Relaxed crystal structures

MnTe2 (Pnnm), relaxed in r2SCAN:
{"group": "Pnnm", "cell": {"a": 5.733, "b": 6.959, "c": 4.289}, "sites": [["Mn", "2a", 0, 0, 0], ["Te", "4g", 0.1937, 0.3786, 0]]}

MnSb2 (Pnnm), relaxed in r2SCAN:
{"group": "Pnnm", "cell": {"a": 5.67, "b": 6.761, "c": 3.805}, "sites": [["Mn", "2a", 0, 0, 0], ["Sb", "4g", 0.1945, 0.3669, 0]]}
